Relaxed surfaces of LaP3O9 (C2221)

Miller indices refer to the conventional cell with roughly a = 11.3 Å, b = 8.7 Å, c = 7.4 Å. A slab's termination, or an adsorbate's site, needn't be the most stable one. Unless it was free, the lattice is the bulk crystal's, which may come from another functional.

A (110) slab (4 La, 36 O and 12 P atoms), relaxed in r2SCAN:
52
Lattice="7.1299 0 0 0 7.4237 0 0 0 27.6672" pbc="T T F"
O 1.191 6.751 7.877
O 5.174 6.051 7.973
O 0.845 4.167 8.101
La 0.618 1.696 8.199
O 2.932 1.978 8.422
O 5.431 1.636 8.536
P 1.404 5.461 8.615
O 2.947 5.197 8.863
P 4.102 1.46 9.19
P 4.351 5.933 9.174
O 3.809 7.412 9.658
O 0.816 5.739 10.085
O 4.859 5.311 10.438
O 0.658 1.496 10.484
O 4.159 2.227 10.598
O 1.501 3.682 11.266
P 1.168 5.235 11.548
P 1.03 2.244 11.732
O 2.429 5.856 12.024
P 3.934 1.927 12.136
O 2.388 1.606 12.278
O 7.079 5.364 12.382
O 4.673 0.713 12.608
O 0.049 2.283 12.831
La 4.712 5.639 12.81
O 4.296 3.177 12.88
O 3.38 5.995 14.837
O 6.264 6.889 14.787
La 5.847 1.928 14.857
O 5.887 4.425 15.059
O 3.481 1.652 15.285
O 1.042 5.318 15.39
P 6.626 5.639 15.531
O 1.001 2.144 15.643
P 2.4 5.956 15.935
P 2.262 1.524 16.119
O 1.929 7.394 16.401
O 6.401 5.939 17.069
O 5.701 1.599 17.229
O 2.772 5.207 17.183
O 2.614 2.027 17.583
O 6.751 3.7 18.01
P 6.208 2.221 18.493
P 6.457 5.172 18.477
O 0.483 1.486 18.805
P 2.026 1.749 19.053
O 5.129 5.348 19.131
O 0.498 5.69 19.245
La 2.812 5.407 19.468
O 2.585 0.455 19.566
O 5.386 2.339 19.694
O 2.239 3.039 19.79

A (101) slab (8 La, 72 O and 24 P atoms), relaxed in r2SCAN with the first 50 atoms held:
104
Lattice="8.677 0 0 0 13.5338 0 0 0 30.0168" pbc="T T F"
P 4.273 6.535 12.074
O 7.32 4.599 12.307
O 1.303 12.919 12.444
O 0.2 7.138 12.502
O 5.695 10.999 12.548
O 7.477 12.719 12.535
P 0.065 0.167 12.682
O 0 9.674 12.669
O 3.036 6.442 12.886
O 5.539 6.279 13.033
La 1.099 5.09 13.457
P 6.485 5.09 13.457
La 3.239 11.857 13.457
P 6.531 11.857 13.457
O 5.539 3.902 13.88
O 3.036 3.739 14.027
O 0 0.507 14.244
P 0.065 10.013 14.231
O 0.2 3.042 14.412
O 7.477 10.996 14.378
O 5.695 12.716 14.365
O 1.303 10.796 14.469
O 7.32 5.582 14.606
P 4.273 3.645 14.839
O 4.138 10.166 14.955
O 8.477 8.818 15.062
P 8.612 1.804 15.177
O 2.982 13.402 15.411
O 5.641 8.188 15.548
O 4.539 2.407 15.605
O 3.138 7.988 15.639
O 1.357 6.268 15.652
O 4.339 4.943 15.773
P 4.404 8.97 15.785
O 7.374 1.711 15.99
O 1.2 1.548 16.137
P 2.147 0.359 16.56
La 5.438 0.359 16.56
P 2.192 7.126 16.56
La 7.578 7.126 16.56
O 1.2 12.705 16.984
O 7.374 12.542 17.131
P 4.404 5.282 17.335
O 4.339 9.31 17.347
O 3.138 6.265 17.482
O 1.357 7.985 17.469
O 4.539 11.845 17.515
O 5.641 6.065 17.573
O 2.982 0.851 17.709
P 8.612 12.448 17.943
O 2.792 12.232 7.645
O 4.199 6.158 8.728
P 3.149 12.162 9.046
O 0.911 2.697 9.446
O 3.15 3.924 9.377
O 5.677 4.156 9.405
O 3.279 9.16 9.449
P 4.397 4.968 9.535
O 4.491 11.65 9.549
O 3.042 0.1 9.73
O 1.964 11.257 9.865
O 5.2 1.475 10.295
P 2.041 3.24 10.277
La 7.286 2.883 10.418
La 5.401 9.693 10.439
P 2.392 9.828 10.441
O 1.15 8.865 10.694
P 3.898 0.911 10.803
O 7.425 8.483 10.879
O 2.853 2.111 11.059
O 4.334 5.252 11.137
O 1.506 4.183 11.319
O 4.604 7.78 11.364
P 8.661 8.397 11.714
O 3.083 10.115 11.765
O 8.396 1.362 11.862
O 4.019 0.14 12.074
O 8.357 5.31 17.943
O 4.057 4.087 18.155
O 7.421 8.868 18.252
P 4.322 10.586 18.303
O 5.845 1.267 18.698
O 0.265 11.204 18.653
O 8.672 0.198 18.88
O 7.192 3.339 18.957
O 3.086 10.5 19.138
P 8.237 4.538 19.214
O 5.488 10.118 19.323
La 2.948 2.567 19.599
P 6.73 9.156 19.576
La 1.063 9.29 19.577
P 6.379 2.209 19.74
O 0.862 3.974 19.721
O 6.302 7.726 20.152
O 7.38 5.349 20.287
P 0.059 0.481 20.482
O 0.152 7.333 20.468
O 1.338 1.294 20.612
O 7.489 1.526 20.64
O 5.25 2.752 20.571
O 7.617 9.824 20.568
P 7.488 6.822 20.971
O 8.537 12.825 21.289
O 7.131 6.751 22.372

A (100) slab (4 La, 36 O and 12 P atoms), relaxed in r2SCAN:
52
Lattice="7.4237 0 0 0 8.677 0 0 0 28.1418" pbc="T T F"
O 1.567 4.103 7.806
O 5.857 4.574 7.806
P 5.96 4.206 9.198
P 1.464 4.471 9.198
O 5.423 2.898 9.75
O 2.001 5.779 9.75
O 0 4.339 9.87
O 2.22 3.307 10.13
O 5.204 5.37 10.13
O 0.687 1.348 10.897
O 6.737 7.329 10.897
P 1.913 2.199 11.158
P 5.511 6.478 11.158
La 5.617 1.194 11.277
O 3.125 1.3 11.29
O 4.298 7.377 11.29
La 1.807 7.483 11.277
O 1.65 2.965 12.537
O 5.774 5.712 12.537
O 5.893 3.167 12.651
O 3.712 4.339 12.672
O 1.531 5.51 12.651
P 2.207 4.307 13.207
P 5.216 4.37 13.207
O 5.875 0.25 13.465
O 1.549 8.427 13.465
O 2.163 4.089 14.677
O 5.261 4.588 14.677
P 5.919 0.031 14.935
P 1.505 8.646 14.935
O 0 0 15.47
O 2.181 1.171 15.491
O 5.243 7.506 15.491
O 5.362 1.373 15.605
O 2.062 7.304 15.605
O 6.837 3.039 16.852
La 1.905 3.144 16.865
La 5.519 5.533 16.865
O 0.587 5.638 16.852
P 5.625 2.14 16.984
P 1.799 6.537 16.984
O 4.399 2.991 17.245
O 3.025 5.686 17.245
O 5.932 1.031 18.012
O 1.492 7.646 18.012
O 3.712 0 18.272
O 1.711 1.44 18.392
O 5.713 7.237 18.392
P 2.248 0.133 18.944
P 5.176 8.544 18.944
O 5.279 0.235 20.336
O 2.145 8.442 20.336

A (310) slab (10 La, 90 O and 30 P atoms), relaxed in r2SCAN:
130
Lattice="7.4237 0 0 0 14.1922 0 0 0 35.9134" pbc="T T F"
O 5.759 13.512 7.847
O 1.443 12.832 8.157
O 1.789 1.062 9.062
P 1.308 13.826 9.199
P 5.812 13.623 9.288
O 6.564 2.784 9.573
O 5.021 0.754 9.826
O 7.287 13.938 9.899
O 3.994 2.998 9.975
La 1.528 3.144 9.972
P 5.29 2.269 10.167
O 5.304 12.518 10.209
O 2.142 13.294 10.56
O 6.091 5.482 11.171
O 1.683 5.085 11.496
O 5.598 2.211 11.765
O 1.333 1.925 11.928
P 1.873 12.628 11.916
O 0.677 11.698 11.99
La 5.606 11.779 12.336
O 3.098 11.854 12.364
O 3.571 0.989 12.454
O 2.077 7.418 12.497
P 6.033 5.779 12.595
P 1.553 6.023 12.64
O 5.317 7.245 12.832
O 5.757 14.091 12.803
P 5.095 1.237 12.892
O 6.814 9.327 12.925
O 1.579 13.816 12.941
P 2.083 1.145 12.956
O 0.076 6.126 13.214
O 4.365 9.49 13.297
La 1.851 9.681 13.314
P 5.595 8.629 13.485
O 5.4 4.872 13.599
O 2.289 5.342 13.91
O 5.168 1.95 14.192
O 2.018 1.643 14.346
O 6.029 11.792 14.724
O 5.892 8.384 15.02
O 1.665 11.405 14.952
O 1.622 8.478 15.341
P 1.961 4.827 15.363
O 0.723 3.985 15.457
La 5.663 3.781 15.7
O 3.782 7.365 15.765
O 3.181 4.104 15.864
O 2.228 13.616 16.12
O 1.686 6.129 16.223
O 5.913 6.154 16.208
P 5.306 7.504 16.235
P 6.042 12.162 16.161
P 1.61 12.273 16.159
P 2.309 7.598 16.334
O 5.397 13.626 16.29
O 6.895 1.477 16.545
La 1.952 1.799 16.719
O 0.107 12.428 16.682
O 4.425 1.614 16.98
P 5.67 0.783 17.067
O 5.378 11.262 17.133
O 2.274 11.44 17.356
O 5.417 8.32 17.466
O 2.308 7.98 17.76
O 6.02 3.831 18.153
O 1.705 3.491 18.447
O 5.986 0.371 18.557
O 1.666 0.549 18.78
P 1.958 11.028 18.847
O 0.713 10.197 18.933
La 5.664 10.012 19.195
O 3.819 13.575 19.231
O 3.183 10.334 19.369
P 6.021 4.213 19.58
O 1.685 12.377 19.623
P 1.594 4.307 19.678
O 2.201 5.657 19.706
O 5.398 5.682 19.691
O 5.94 12.387 19.793
P 5.322 13.73 19.755
P 2.33 13.841 19.753
O 6.893 7.707 20.049
O 0.07 4.446 20.149
La 1.951 8.03 20.213
O 4.435 7.826 20.456
O 5.334 3.333 20.572
P 5.673 6.984 20.551
O 2.18 3.427 20.893
O 5.376 0.406 20.961
O 2.317 0.019 21.189
O 5.729 10.168 21.567
O 1.456 9.861 21.721
O 6.001 6.469 22.003
O 1.688 6.939 22.314
P 1.883 3.182 22.428
La 5.562 2.13 22.6
O 0.653 2.321 22.617
O 3.788 5.685 22.699
O 3.102 2.484 22.989
P 1.384 10.574 23.022
P 5.795 10.666 22.957
O 5.291 12.187 22.972
O 1.605 4.566 23.081
O 2.045 11.913 23.11
P 5.264 5.788 23.273
P 2.321 6.032 23.319
O 5.789 4.393 23.416
O 7.283 10.822 23.46
O 6.81 14.15 23.549
La 1.894 0.032 23.578
O 4.389 0.113 23.924
O 5.045 9.886 23.986
P 5.584 13.375 23.998
O 1.886 9.6 24.149
O 5.395 6.726 24.417
O 2.379 6.329 24.742
O 5.854 12.709 25.354
P 1.578 9.542 25.747
O 1.592 13.485 25.704
La 5.24 8.667 25.941
O 0.282 8.814 25.938
O 3.575 12.065 26.014
O 1.309 11.057 26.087
O 2.852 9.027 26.341
P 2.1 12.38 26.625
P 5.019 12.177 26.715
O 5.501 10.749 26.851
O 5.155 13.171 27.756
O 2.048 12.491 28.067

A (001) slab (4 La, 36 O and 12 P atoms), relaxed in r2SCAN with the first 30 atoms held:
52
Lattice="7.1299 0 0 -1.85 6.8857 0 0 0 31.9822" pbc="T T F"
O 5.233 1.202 12.438
P 4.24 2.298 12.399
O 0.937 3.236 12.465
O 2.288 5.355 12.498
P 1.334 1.739 12.762
La 4.611 6.014 12.762
O 4.578 3.599 13.027
O 2.882 1.744 13.06
P 1.119 4.692 13.126
O -0.197 5.366 13.087
O 0.652 1.21 13.993
O 1.534 4.291 14.618
O 4.28 5.942 15.244
P 1.039 4.588 16.111
O 0.046 5.684 16.15
O 2.992 1.531 16.21
O 4.343 3.65 16.176
La 0.669 0.872 16.474
P 3.946 5.146 16.474
O 0.702 3.287 16.738
O 5.477 1.52 16.799
P 4.161 2.194 16.838
O 2.398 5.141 16.772
O 4.628 5.675 17.705
O 3.746 2.595 18.33
O 1 0.943 18.956
P 4.24 2.298 19.823
O 5.233 1.202 19.861
O 0.937 3.236 19.888
O 2.288 5.355 19.922
O 4.742 6.012 7.961
O 2.895 1.642 8.812
O 4.451 3.689 8.783
P 3.959 5.232 9.042
O 2.494 5.274 9.087
La 0.555 0.721 9.166
O 5.455 1.549 9.323
P 4.134 2.27 9.385
O 4.73 5.7 10.338
O 3.752 2.591 10.912
O 0.996 0.958 11.519
O -0.251 5.376 19.809
P 1.32 1.715 20.206
La 4.638 6.056 20.167
P 0.993 4.749 20.279
O 4.58 3.6 20.45
O 2.882 1.75 20.491
O 0.631 1.172 21.4
O 0.955 4.665 21.943
O 5.662 5.327 22.454
P -0.186 4.87 22.989
O 0.217 4.596 24.35

A (001) slab (6 La, 54 O and 18 P atoms), relaxed in r2SCAN with the first 30 atoms held:
78
Lattice="7.1299 0 0 -1.85 6.8857 0 0 0 39.4059" pbc="T T F"
P 1.039 4.588 16.111
O 0.046 5.684 16.15
O 2.992 1.531 16.21
O 4.343 3.65 16.176
La 0.669 0.872 16.474
P 3.946 5.146 16.474
O 0.702 3.287 16.738
O 5.477 1.52 16.799
P 4.161 2.194 16.838
O 2.398 5.141 16.772
O 4.628 5.675 17.705
O 3.746 2.595 18.33
O 1 0.943 18.956
P 4.24 2.298 19.823
O 5.233 1.202 19.861
O 0.937 3.236 19.888
O 2.288 5.355 19.922
P 1.334 1.739 20.186
La 4.611 6.014 20.186
O 2.882 1.744 20.484
O 4.578 3.599 20.45
P 1.119 4.692 20.55
O -0.197 5.366 20.511
O 0.652 1.21 21.417
O 1.534 4.291 22.042
O 4.28 5.942 22.667
P 1.039 4.588 23.534
O 2.992 1.531 23.634
O 4.343 3.65 23.6
O 0.046 5.684 23.573
O 4.746 6.045 7.955
O 4.447 3.715 8.746
O 2.899 1.666 8.813
P 3.959 5.257 9.026
O 2.495 5.302 9.074
La 0.563 0.745 9.176
O 5.464 1.581 9.295
P 4.144 2.3 9.362
O 4.728 5.706 10.33
O 3.786 2.644 10.892
O 1.009 0.967 11.518
O 5.296 1.248 12.392
P 4.269 2.314 12.369
O 1.013 3.25 12.433
O 2.276 5.421 12.533
La 4.596 6.007 12.748
P 1.375 1.749 12.759
O 2.923 1.694 13.016
O 4.548 3.601 13.053
P 1.125 4.706 13.128
O -0.213 5.334 13.073
O 0.684 1.23 13.984
O 1.524 4.281 14.617
O 4.281 5.946 15.247
La 0.661 0.853 23.847
P 3.945 5.153 23.91
O 0.697 3.279 24.136
O 5.473 1.518 24.239
P 4.161 2.197 24.25
O 2.393 5.136 24.205
O 4.592 5.658 25.165
O 3.81 2.636 25.801
O 1.441 0.871 26.062
O 0.821 3.038 27.042
O 4.884 0.713 27.071
P 4.173 1.994 27.195
P 1.318 1.573 27.367
O -0.338 5.22 27.39
La 4.454 5.819 27.762
O 4.969 3.123 27.903
O 2.809 1.848 27.959
P 0.692 4.334 28.001
O 2.069 4.839 28.254
O 0.49 0.904 28.4
O 0.032 3.622 29.286
P 5.592 3.352 29.552
O 4.963 4.692 29.776
O 5.346 2.125 30.281
